Relaxed structures from a DFT study of an O vacancy holding one H in amorphous In-Ga-Zn oxide (In:Ga:Zn = 1:3:2)

They can include metastable forms and reference structures, such as a clean host or a free molecule. Learned potentials proposed many of the starting structures, and made any amorphous part.

A periodic cell (Ga36HIn12O95Zn24, charge -1), relaxed in r2SCAN:
168
Lattice="12.9185 0 0 0 12.9185 0 0 0 12.9185" pbc="T T T"
O 2.367 2.237 0.027
O 10.792 11.419 0.056
Ga 10.621 4.763 0.206
O 2.082 5.154 0.386
H 11.887 3.901 0.47
Zn 4.785 8.86 0.526
Zn 8.01 6.465 0.641
O 7.059 12.302 0.64
Zn 6.44 1.279 0.653
O 6.664 3.12 0.669
O 4.679 10.904 0.69
O 1.243 7.812 0.919
Ga 10.719 1.339 1.047
O 11.435 8.143 1.205
O 0.618 10.66 1.211
In 2.637 11.28 1.182
O 5.365 5.543 1.331
Ga 12.057 11.705 1.349
In 9.046 12.151 1.253
O 12.427 0.567 1.405
O 9.558 5.6 1.438
O 8.526 9.863 1.416
Zn 1.251 1.487 1.569
Ga 5.739 11.978 1.929
Ga 5.548 3.88 1.995
Ga 12.823 7.288 2.098
O 2.458 0.11 2.293
O 10.659 2.713 2.266
O 7.482 7.278 2.292
Zn 10.239 9.231 2.271
In 2.079 4.715 2.43
O 4.905 8.348 2.385
O 5.955 0.842 2.582
O 0.826 3.075 2.596
O 3.888 3.368 2.72
O 12.799 5.547 2.656
Ga 5.679 6.732 2.668
Zn 7.077 9.166 2.75
Ga 12.071 3.808 2.889
O 2.618 10.083 2.941
O 11.37 10.798 2.89
Zn 9.145 6.411 3.181
Zn 2.978 8.142 3.2
O 5.934 10.761 3.245
Zn 0.618 10.222 3.412
O 8.658 11.837 3.352
O 6.66 3.694 3.49
O 2.969 6.233 3.467
O 0.428 8.302 3.538
O 9.957 8.085 3.806
Ga 6.71 1.86 3.943
Zn 10.12 2.043 4.083
Ga 10.276 11.676 4.143
Ga 2.339 12.749 4.109
Zn 4.174 10.357 4.197
Ga 3.711 2.656 4.424
O 5.968 6.345 4.438
O 11.086 0.32 4.561
O 11.27 3.634 4.562
Zn 7.296 11.249 4.579
O 0.76 11.872 4.588
O 2.296 1.514 4.835
O 8.324 1.709 4.754
O 8.82 5.337 4.804
O 7.39 9.185 4.827
O 3.864 12.095 4.84
Ga 7.009 4.896 4.968
O 3.904 8.655 5.026
Zn 12.875 7.42 5.124
O 5.303 1.937 5.196
Ga 9.184 8.865 5.252
Zn 3.156 5.732 5.359
O 3.051 3.86 5.645
Ga 10.436 4.857 5.646
O 9.886 10.587 5.596
Ga 12.545 12.901 5.635
In 5.775 8.047 5.837
O 11.618 6.23 6.068
O 6.741 12.294 6.056
Zn 4.761 0.147 6.18
O 1.489 6.654 6.179
O 12.559 8.938 6.375
Zn 8.033 0.86 6.488
O 6.247 4.328 6.511
O 12.727 1.507 6.575
In 1.791 2.438 6.725
O 4.207 6.661 6.763
In 2.757 8.184 6.814
O 9.402 8.071 6.866
O 2.312 10.238 6.984
Ga 5.446 2.794 7.145
O 9.763 0.365 7.159
O 10.262 3.944 7.238
O 6.891 6.954 7.225
O 3.881 1.646 7.325
Zn 0.312 5.569 7.292
O 5.505 9.68 7.313
Ga 0.534 10.189 7.345
O 12.428 11.777 7.295
Ga 6.428 11.25 7.576
In 10.143 11.29 7.598
In 10.841 2.025 7.712
In 11.339 7.853 7.685
O 6.862 1.743 7.829
O 0.724 3.832 7.843
O 4.881 12.246 8.107
In 5.441 5.8 8.172
Ga 8.236 7.63 8.21
O 8.087 11.076 8.321
In 3.861 10.403 8.589
O 1.631 1.417 8.728
O 4.879 3.86 8.668
O 10.69 9.571 8.676
Zn 0.174 0.092 8.765
Ga 3.396 0.651 8.848
Zn 10.562 5.073 8.814
O 12.21 6.353 8.805
O 3.09 8.447 8.938
O 0.393 9.466 9.102
O 9.187 6.326 9.152
O 12 1.577 9.425
Ga 0.386 2.959 9.448
O 2.632 11.927 9.45
Ga 7.575 1.683 9.528
O 9.325 2.185 9.469
O 7.665 8.432 9.768
Ga 11.747 10.197 10.047
O 10.3 11.742 9.957
O 11.57 3.983 10.067
O 5.459 6.762 10.071
Ga 1.671 8.486 10.081
Ga 8.483 11.57 10.059
Ga 4.902 3.178 10.343
O 7.293 0.055 10.367
O 3.908 1.599 10.377
O 5.181 10.226 10.351
Ga 5.939 8.522 10.46
O 12.81 11.796 10.46
Zn 12.777 5.617 10.646
O 6.725 2.903 10.706
O 1.194 3.981 10.739
Zn 8.239 6.733 10.75
Ga 10.473 2.689 10.815
Ga 1.654 11.443 10.918
O 1.3 6.954 11.004
Zn 11.227 12.632 11.444
O 11.85 9.077 11.507
O 1.877 9.723 11.496
O 4.19 4.248 11.622
O 7.913 10.75 11.569
In 5.948 11.702 11.701
O 9.383 3.755 12.035
O 7.185 5.628 12.006
Zn 5.124 6.012 11.975
O 11.36 6.069 11.977
Ga 3.357 0.985 12.085
O 10.971 1.483 12.097
Ga 2.411 3.849 12.067
Ga 7.547 3.822 12.113
O 9.082 7.8 12.279
O 6.397 8.551 12.346
O 2.287 12.425 12.311
O 3.903 7.463 12.447
Ga 10.923 7.766 12.381
O 5.016 0.481 12.548
Ga 2.216 6.867 12.619
Ga 8.064 9.301 12.629
Zn 0.404 9.267 12.798

A periodic cell (Ga36HIn12O95Zn24, charge -1), relaxed in HSE06:
168
Lattice="12.9185 0 0 0 12.9185 0 0 0 12.9185" pbc="T T T"
O 2.387 2.229 0.012
O 10.794 11.436 0.066
Ga 10.599 4.774 0.209
O 2.098 5.147 0.384
H 11.867 3.905 0.468
Zn 4.783 8.853 0.523
Zn 7.995 6.472 0.637
O 7.068 12.29 0.636
Zn 6.417 1.269 0.662
O 6.643 3.114 0.673
O 4.666 10.911 0.709
O 1.225 7.798 0.903
Ga 10.73 1.338 1.038
O 11.427 8.133 1.201
O 0.624 10.67 1.2
In 2.635 11.293 1.198
Ga 12.064 11.711 1.349
In 9.049 12.163 1.267
O 12.434 0.569 1.387
O 5.383 5.547 1.361
O 9.535 5.603 1.438
O 8.544 9.87 1.4
Zn 1.26 1.491 1.563
Ga 5.756 11.953 1.923
Ga 5.548 3.887 2.011
Ga 12.818 7.281 2.091
O 2.451 0.11 2.306
O 10.669 2.705 2.256
O 7.479 7.305 2.286
Zn 10.259 9.239 2.272
In 2.075 4.715 2.421
O 4.863 8.327 2.377
O 5.968 0.815 2.584
O 0.831 3.082 2.59
O 12.786 5.538 2.628
O 3.89 3.378 2.737
Ga 5.695 6.753 2.673
Zn 7.147 9.186 2.77
Ga 12.073 3.804 2.88
O 2.61 10.079 2.941
O 11.382 10.807 2.89
Zn 9.135 6.419 3.185
Zn 2.99 8.13 3.212
O 5.949 10.743 3.241
Zn 0.621 10.217 3.411
O 8.672 11.796 3.353
O 6.663 3.688 3.497
O 2.902 6.221 3.498
O 0.393 8.298 3.531
O 9.921 8.106 3.806
Ga 6.705 1.856 3.939
Zn 10.122 2.033 4.071
Ga 10.286 11.665 4.149
Ga 2.34 12.751 4.12
Zn 4.172 10.353 4.182
Ga 3.708 2.663 4.438
O 5.991 6.36 4.437
O 11.262 3.635 4.544
O 11.084 0.307 4.574
Zn 7.293 11.253 4.586
O 0.762 11.881 4.594
O 8.32 1.685 4.736
O 8.823 5.331 4.805
O 3.859 12.087 4.843
O 2.306 1.511 4.852
O 7.394 9.191 4.854
Ga 7.011 4.899 4.968
O 3.915 8.658 5.04
Zn 12.895 7.423 5.136
O 5.303 1.939 5.188
Ga 9.185 8.871 5.273
Zn 3.119 5.726 5.386
Ga 10.443 4.849 5.641
O 9.897 10.586 5.609
Ga 12.549 12.903 5.641
O 3.034 3.852 5.658
In 5.775 8.05 5.841
O 11.621 6.222 6.062
O 6.743 12.293 6.065
Zn 4.764 0.151 6.173
O 1.488 6.678 6.222
O 12.557 8.942 6.379
Zn 8.041 0.863 6.487
O 6.245 4.328 6.502
O 12.727 1.51 6.573
In 1.79 2.435 6.732
O 4.206 6.662 6.767
In 2.777 8.19 6.829
O 9.406 8.057 6.877
O 2.308 10.224 7.001
O 9.771 0.369 7.175
Ga 5.461 2.798 7.152
O 10.28 3.928 7.227
O 6.877 6.96 7.225
O 3.904 1.653 7.328
Zn 0.294 5.568 7.302
O 5.504 9.683 7.323
O 12.44 11.777 7.294
Ga 0.532 10.185 7.352
Ga 6.427 11.25 7.58
In 10.146 11.298 7.6
In 10.85 2.021 7.721
In 11.343 7.863 7.673
O 6.878 1.754 7.834
O 0.736 3.834 7.849
O 4.878 12.242 8.105
In 5.436 5.806 8.167
Ga 8.233 7.602 8.209
O 8.091 11.09 8.317
In 3.863 10.41 8.593
O 1.647 1.412 8.705
O 4.909 3.872 8.671
O 10.713 9.587 8.656
Zn 0.187 0.095 8.764
Ga 3.406 0.65 8.84
Zn 10.541 5.063 8.807
O 12.171 6.358 8.799
O 3.095 8.462 8.944
O 9.13 6.274 9.15
O 0.395 9.458 9.104
O 12.017 1.582 9.412
Ga 0.381 2.968 9.446
Ga 7.584 1.689 9.532
O 9.33 2.191 9.476
O 2.645 11.928 9.459
O 7.673 8.429 9.755
O 5.469 6.785 10.05
Ga 11.753 10.196 10.044
O 10.306 11.73 9.961
O 11.559 3.98 10.067
Ga 1.675 8.487 10.081
Ga 8.491 11.571 10.053
Ga 4.903 3.175 10.336
O 5.195 10.24 10.348
O 7.31 0.058 10.36
O 3.907 1.602 10.369
Ga 5.955 8.541 10.449
O 12.819 11.793 10.457
Zn 12.759 5.621 10.645
O 6.721 2.895 10.713
O 1.179 3.972 10.749
Ga 10.458 2.706 10.828
Zn 8.222 6.733 10.753
Ga 1.66 11.442 10.919
O 1.299 6.952 10.995
Zn 11.23 12.63 11.445
O 11.836 9.084 11.509
O 1.869 9.722 11.487
O 7.906 10.742 11.548
O 4.178 4.253 11.594
In 5.968 11.709 11.686
Zn 5.108 6.021 11.929
O 9.364 3.758 12.044
O 7.168 5.622 12.008
O 11.341 6.073 11.979
Ga 3.366 0.973 12.071
O 10.955 1.485 12.091
Ga 2.411 3.843 12.061
Ga 7.528 3.821 12.123
O 9.074 7.805 12.274
O 6.397 8.566 12.338
O 2.301 12.417 12.312
O 3.891 7.456 12.441
Ga 10.913 7.77 12.38
O 5.029 0.469 12.513
Ga 2.208 6.859 12.612
Ga 8.064 9.309 12.623
Zn 0.405 9.268 12.794

A periodic cell (Ga36HIn12O95Zn24, charge +1), relaxed in r2SCAN:
168
Lattice="12.9185 0 0 0 12.9185 0 0 0 12.9185" pbc="T T T"
O 2.392 2.294 0.016
O 10.703 11.716 0.278
O 2.091 5.188 0.369
Zn 4.795 8.873 0.531
Zn 6.988 6.625 0.642
Zn 6.541 1.351 0.67
O 6.8 3.194 0.67
O 4.728 10.904 0.666
O 7.133 12.386 0.665
Ga 10.944 1.773 0.943
O 1.279 7.911 0.935
O 0.589 10.827 1.224
In 2.67 11.33 1.16
O 11.393 8.034 1.335
O 12.471 0.794 1.426
O 11.038 3.612 1.419
O 8.574 9.869 1.436
In 8.994 12.038 1.44
O 5.446 5.613 1.493
Ga 12.065 11.92 1.484
Zn 1.372 1.559 1.607
Ga 5.753 12.033 1.907
O 9.632 1.109 2.018
Ga 5.674 3.888 2
O 7.822 7.347 2.134
Ga 12.894 7.342 2.116
O 2.516 0.141 2.304
Zn 10.2 9.187 2.341
In 2.211 4.718 2.398
O 5.07 8.378 2.385
O 5.951 0.882 2.579
O 0.914 3.132 2.648
O 3.972 3.421 2.708
Ga 12.198 3.964 2.847
O 0.117 5.64 2.754
Zn 6.988 9.031 2.75
Ga 5.019 6.66 2.947
O 2.624 10.156 2.913
O 11.405 10.82 2.928
O 5.981 10.783 3.196
O 3.19 6.306 3.41
Zn 2.656 8.25 3.385
Zn 0.58 10.319 3.388
O 6.694 3.659 3.529
Zn 8.806 6.676 3.536
O 8.704 11.747 3.486
O 0.579 8.352 3.567
Zn 9.978 1.772 3.882
Ga 6.708 1.82 3.984
O 10.036 8.132 3.957
Zn 4.247 10.33 4.113
Ga 2.399 12.716 4.117
O 11.049 3.498 4.206
Ga 10.329 11.619 4.259
Ga 3.741 2.634 4.392
O 6.073 6.407 4.43
O 11.131 0.277 4.599
Zn 7.253 11.206 4.608
O 0.799 11.884 4.604
O 2.341 1.489 4.823
O 8.288 1.682 4.831
O 8.786 5.314 4.837
O 3.911 12.044 4.843
O 7.403 9.157 4.855
Ga 6.974 4.861 4.983
O 3.898 8.645 4.991
Zn 12.815 7.444 5.106
O 5.292 1.914 5.219
Zn 3.136 5.717 5.446
Ga 9.191 8.916 5.367
O 3.019 3.863 5.549
Ga 10.457 4.733 5.483
O 9.955 10.569 5.722
Ga 12.591 12.888 5.668
O 11.656 6.099 5.904
In 5.79 8.07 5.889
O 1.51 6.687 6.09
O 6.735 12.254 6.091
Zn 4.76 0.107 6.206
O 12.585 8.919 6.414
Zn 8.025 0.811 6.537
O 6.179 4.31 6.505
O 12.761 1.518 6.566
In 1.828 2.419 6.7
O 4.215 6.685 6.76
In 2.755 8.21 6.823
O 9.421 8.017 6.921
O 2.314 10.249 7.001
O 10.338 3.884 7.101
Zn 0.297 5.535 7.146
O 9.771 0.313 7.159
Ga 5.448 2.75 7.17
O 6.915 6.921 7.228
O 3.86 1.631 7.338
O 5.506 9.666 7.349
O 12.455 11.792 7.346
Ga 0.544 10.198 7.388
In 10.864 1.974 7.62
Ga 6.435 11.236 7.622
In 11.347 7.87 7.716
In 10.156 11.287 7.704
O 0.772 3.842 7.769
O 6.835 1.69 7.861
In 5.452 5.762 8.134
O 4.885 12.236 8.149
Ga 8.252 7.545 8.258
O 8.087 11.042 8.378
In 3.871 10.409 8.63
O 4.913 3.835 8.697
Zn 10.57 5.03 8.672
O 12.252 6.333 8.7
O 10.71 9.553 8.745
Zn 0.186 0.096 8.833
O 1.62 1.445 8.774
Ga 3.388 0.657 8.878
O 3.091 8.468 8.941
O 9.227 6.252 9.172
O 0.402 9.509 9.163
O 9.316 2.172 9.343
O 11.98 1.612 9.425
Ga 0.423 2.992 9.384
O 2.593 11.938 9.441
Ga 7.59 1.63 9.543
O 7.728 8.37 9.816
O 11.601 4.02 9.96
O 5.391 6.846 9.96
Ga 1.711 8.555 10.111
Ga 11.755 10.19 10.12
Ga 8.458 11.482 10.133
O 10.28 11.682 10.053
O 7.317 0.015 10.417
O 3.979 1.562 10.402
Ga 4.973 3.139 10.365
O 5.21 10.202 10.414
Zn 12.897 5.671 10.488
Ga 6.018 8.526 10.47
Ga 10.538 2.612 10.621
O 1.297 4.067 10.601
O 12.788 11.826 10.551
O 6.791 2.863 10.743
Zn 8.398 6.684 10.838
Ga 1.657 11.499 10.946
O 1.34 7.015 11.003
O 1.92 9.784 11.538
Zn 11.176 12.621 11.502
O 4.203 4.222 11.61
Zn 4.966 6.011 11.646
O 7.855 10.65 11.624
O 11.853 9.155 11.651
In 5.963 11.726 11.745
O 9.515 3.872 11.859
O 7.121 5.611 11.925
Ga 2.395 3.884 12.019
Ga 3.417 1.03 12.125
O 10.714 1.452 12.053
Ga 7.678 3.864 12.07
O 11.68 6.077 12.105
H 12.415 3.455 12.243
O 9.223 7.776 12.24
O 2.33 12.479 12.319
O 6.478 8.385 12.428
O 3.931 7.435 12.492
Ga 11.015 7.727 12.461
Ga 11.212 4.388 12.61
Ga 2.208 6.918 12.63
O 5.053 0.507 12.657
Ga 8.161 9.203 12.678
Zn 0.451 9.395 12.844

A periodic cell (Ga36HIn12O95Zn24, charge +1), relaxed in HSE06:
168
Lattice="12.9185 0 0 0 12.9185 0 0 0 12.9185" pbc="T T T"
O 2.409 2.289 0.001
O 10.705 11.731 0.295
O 2.104 5.183 0.364
Zn 4.791 8.869 0.531
Zn 6.511 1.34 0.674
O 6.779 3.187 0.67
Zn 6.975 6.628 0.651
O 4.719 10.914 0.685
O 7.137 12.375 0.671
Ga 10.952 1.769 0.933
O 1.261 7.899 0.914
O 0.597 10.839 1.219
In 2.671 11.35 1.177
O 11.388 8.023 1.339
O 12.476 0.794 1.422
O 11.056 3.605 1.414
O 8.58 9.873 1.425
In 8.995 12.039 1.443
O 5.449 5.613 1.515
Ga 12.071 11.923 1.491
Zn 1.375 1.568 1.598
Ga 5.772 12.008 1.913
O 9.646 1.099 2.007
Ga 5.674 3.89 2.008
O 7.829 7.344 2.136
Ga 12.895 7.341 2.113
O 2.508 0.147 2.315
Zn 10.199 9.186 2.341
In 2.216 4.723 2.387
O 5.071 8.366 2.383
O 5.953 0.86 2.58
O 0.928 3.145 2.643
O 3.973 3.431 2.721
O 0.122 5.638 2.734
Ga 12.209 3.964 2.842
Zn 6.986 9.013 2.769
O 2.625 10.155 2.908
O 11.42 10.822 2.931
Ga 5.015 6.657 2.961
O 5.984 10.773 3.211
O 3.188 6.298 3.414
Zn 2.66 8.251 3.404
Zn 0.591 10.32 3.387
O 6.693 3.655 3.531
Zn 8.827 6.673 3.531
O 8.724 11.722 3.479
O 0.584 8.343 3.563
Zn 9.978 1.76 3.875
Ga 6.699 1.817 3.978
O 10.021 8.146 3.965
Zn 4.235 10.339 4.121
Ga 2.394 12.733 4.127
O 11.053 3.495 4.189
Ga 10.34 11.602 4.262
Ga 3.738 2.648 4.405
O 6.071 6.407 4.439
O 11.125 0.261 4.617
Zn 7.271 11.2 4.611
O 0.799 11.897 4.606
O 2.344 1.5 4.835
O 8.279 1.656 4.812
O 8.792 5.3 4.825
O 7.404 9.15 4.879
O 3.893 12.049 4.854
Ga 6.978 4.862 4.98
O 3.904 8.646 5.004
Zn 12.831 7.446 5.119
O 5.29 1.918 5.212
Ga 9.19 8.912 5.386
Ga 10.465 4.719 5.472
Zn 3.124 5.72 5.464
O 3.012 3.866 5.561
O 9.946 10.569 5.732
Ga 12.591 12.891 5.675
O 11.67 6.074 5.875
In 5.788 8.072 5.898
O 1.516 6.706 6.123
O 6.74 12.247 6.095
Zn 4.767 0.113 6.202
O 12.575 8.924 6.415
Zn 8.029 0.813 6.534
O 6.186 4.31 6.499
O 12.761 1.52 6.567
In 1.828 2.422 6.705
O 4.219 6.689 6.77
In 2.773 8.212 6.841
O 9.432 8.005 6.936
O 2.308 10.232 7.016
O 10.345 3.868 7.086
Zn 0.277 5.533 7.148
O 9.774 0.321 7.182
Ga 5.46 2.756 7.177
O 6.908 6.928 7.229
O 3.875 1.642 7.34
O 12.463 11.792 7.343
O 5.502 9.67 7.355
Ga 0.539 10.195 7.39
In 10.871 1.974 7.627
Ga 6.433 11.236 7.622
In 11.353 7.895 7.724
In 10.147 11.297 7.704
O 0.787 3.846 7.771
O 6.846 1.699 7.865
In 5.458 5.767 8.13
O 4.882 12.232 8.145
Ga 8.252 7.525 8.26
O 8.085 11.056 8.38
In 3.874 10.416 8.634
O 4.939 3.849 8.695
Zn 10.541 5.021 8.661
O 12.213 6.339 8.689
O 10.723 9.578 8.733
Zn 0.189 0.101 8.83
O 1.628 1.444 8.754
Ga 3.392 0.66 8.868
O 3.091 8.486 8.947
O 9.175 6.21 9.175
O 0.392 9.493 9.157
O 11.99 1.622 9.413
O 9.322 2.178 9.354
Ga 0.423 2.996 9.375
O 2.606 11.942 9.447
Ga 7.598 1.636 9.548
O 7.732 8.369 9.806
O 11.59 4.021 9.944
O 5.402 6.859 9.945
Ga 1.706 8.554 10.107
Ga 11.758 10.193 10.121
Ga 8.46 11.486 10.133
O 10.279 11.672 10.065
O 7.329 0.02 10.418
O 3.969 1.574 10.39
Ga 4.973 3.141 10.356
O 5.22 10.21 10.415
Zn 12.873 5.669 10.486
Ga 6.029 8.537 10.463
O 12.796 11.824 10.544
Ga 10.542 2.621 10.627
O 1.276 4.054 10.613
O 6.786 2.862 10.745
Zn 8.387 6.689 10.846
Ga 1.662 11.501 10.944
O 1.336 7.011 10.991
O 1.909 9.785 11.523
Zn 11.173 12.616 11.507
O 4.191 4.233 11.579
Zn 4.955 6.023 11.621
O 7.845 10.646 11.613
O 11.848 9.161 11.653
In 5.974 11.725 11.74
O 9.499 3.859 11.877
O 7.115 5.608 11.936
O 10.733 1.456 12.046
Ga 2.398 3.881 12.012
Ga 3.421 1.021 12.106
Ga 7.662 3.862 12.076
O 11.654 6.08 12.101
H 12.378 3.456 12.212
O 9.224 7.793 12.232
O 2.343 12.471 12.318
O 6.477 8.389 12.424
O 3.918 7.431 12.49
Ga 11.011 7.734 12.465
O 5.063 0.499 12.612
Ga 11.188 4.396 12.614
Ga 2.199 6.911 12.619
Ga 8.157 9.208 12.677
Zn 0.455 9.403 12.84

A periodic cell (Ga36HIn12O95Zn24, charge +1), relaxed in r2SCAN:
168
Lattice="12.9185 0 0 0 12.9185 0 0 0 12.9185" pbc="T T T"
O 2.48 2.279 0.043
O 10.719 11.722 0.207
Ga 10.725 4.498 0.281
O 2.078 5.173 0.395
Zn 4.818 8.86 0.524
Zn 6.464 1.331 0.685
O 6.643 3.184 0.66
Zn 6.962 6.628 0.656
O 4.764 10.905 0.684
O 7.154 12.395 0.681
Ga 11.076 1.96 0.858
O 1.338 7.912 0.976
H 0.46 3.54 1.218
O 0.603 10.828 1.215
In 2.7 11.295 1.162
O 12.524 0.798 1.324
O 11.524 8.153 1.279
O 8.604 9.875 1.446
Ga 12.072 11.936 1.416
In 9.051 12.102 1.402
Zn 1.424 1.416 1.489
O 5.365 5.626 1.495
O 9.771 1.202 1.939
Ga 5.596 3.913 2.018
O 10.475 5.287 1.977
Ga 5.819 11.983 1.953
O 0.629 3.304 2.149
O 7.806 7.253 2.175
Ga 0.02 7.407 2.166
O 2.558 0.121 2.307
Zn 10.242 9.203 2.314
In 2.229 4.813 2.446
O 5.098 8.395 2.378
O 5.935 0.861 2.592
O 3.878 3.435 2.725
Zn 7.051 8.947 2.795
Ga 11.874 4.392 2.852
O 0.256 5.734 2.922
O 2.642 10.188 2.94
O 11.413 10.856 2.885
Ga 5.037 6.69 2.962
Zn 9.238 6.41 3.108
O 6.02 10.75 3.246
Zn 2.671 8.293 3.433
Zn 0.577 10.36 3.384
O 8.716 11.842 3.448
O 6.654 3.679 3.512
O 3.207 6.357 3.461
O 0.6 8.408 3.619
Zn 10.006 1.745 3.839
O 10.125 8.057 3.866
Ga 6.711 1.842 3.965
Zn 4.272 10.36 4.143
Ga 2.396 12.73 4.124
O 11.082 3.487 4.209
Ga 10.327 11.593 4.236
Ga 3.723 2.642 4.42
O 6.013 6.405 4.47
O 11.102 0.255 4.631
Zn 7.345 11.162 4.62
O 0.795 11.909 4.605
O 2.271 1.535 4.761
O 8.299 1.697 4.797
O 8.835 5.337 4.761
Ga 7.037 4.923 4.944
O 7.457 9.122 4.854
O 3.902 12.074 4.862
O 3.91 8.678 5.022
Zn 12.843 7.414 5.127
O 5.287 1.932 5.204
Ga 9.247 8.758 5.293
O 2.939 3.885 5.519
Ga 10.425 4.717 5.515
Zn 3.163 5.735 5.488
O 9.918 10.495 5.657
Ga 12.578 12.899 5.676
O 11.705 6.028 5.902
In 5.81 8.083 5.888
O 6.748 12.233 6.08
Zn 4.788 0.113 6.209
O 1.52 6.683 6.154
O 12.577 8.91 6.406
Zn 8.031 0.806 6.497
O 6.238 4.318 6.47
O 12.738 1.54 6.553
In 1.803 2.411 6.719
O 4.238 6.702 6.784
O 9.491 7.933 6.896
In 2.772 8.212 6.86
O 2.314 10.25 7.035
Ga 5.473 2.766 7.132
O 10.329 3.855 7.123
O 9.737 0.287 7.204
Zn 0.302 5.503 7.196
O 6.96 6.947 7.212
O 3.863 1.641 7.31
O 12.436 11.768 7.326
O 5.494 9.659 7.367
Ga 0.538 10.182 7.385
Ga 6.428 11.229 7.618
In 10.131 11.228 7.644
In 10.835 1.945 7.679
O 6.835 1.681 7.836
In 11.402 7.856 7.751
O 0.826 3.838 7.872
In 5.52 5.764 8.103
O 4.872 12.233 8.142
Ga 8.308 7.532 8.253
O 8.078 11.006 8.368
O 4.903 3.853 8.635
O 1.624 1.376 8.734
Zn 10.565 5.011 8.685
O 10.666 9.52 8.737
In 3.873 10.384 8.672
Zn 0.173 0.051 8.82
Ga 3.391 0.619 8.839
O 12.222 6.284 8.757
O 3.05 8.454 8.986
O 0.347 9.444 9.142
O 9.172 6.178 9.193
O 11.988 1.555 9.405
O 9.28 2.223 9.392
Ga 0.387 2.923 9.428
Ga 7.568 1.617 9.53
O 2.635 11.91 9.502
O 7.788 8.369 9.813
O 5.422 6.875 9.91
O 11.555 3.985 10.02
O 10.292 11.652 10.032
Ga 1.639 8.502 10.129
Ga 11.712 10.155 10.122
Ga 8.475 11.456 10.115
Ga 4.916 3.145 10.294
O 3.916 1.586 10.357
Ga 6.072 8.535 10.449
O 5.248 10.198 10.408
O 7.338 12.915 10.398
O 12.787 11.779 10.537
Zn 12.777 5.567 10.627
O 6.717 2.849 10.709
Ga 10.391 2.751 10.736
O 1.122 3.912 10.804
Zn 8.381 6.67 10.857
O 1.266 6.953 11.038
Ga 1.644 11.463 10.968
Zn 11.186 12.676 11.419
O 4.165 4.268 11.521
Zn 4.953 6.055 11.588
O 11.846 9.04 11.603
O 1.866 9.74 11.551
O 7.895 10.639 11.63
In 6.004 11.701 11.752
O 7.025 5.632 11.921
O 10.771 1.493 11.998
Ga 2.428 3.872 12.04
O 9.338 3.895 11.995
Ga 3.425 0.992 12.069
Ga 7.492 3.866 12.071
O 11.577 5.881 12.241
O 9.229 7.722 12.284
O 2.307 12.474 12.338
O 6.498 8.393 12.415
O 3.917 7.446 12.463
Ga 11.032 7.619 12.477
O 5.072 0.491 12.559
Ga 2.203 6.912 12.634
Ga 8.194 9.189 12.696
Zn 0.384 9.363 12.874
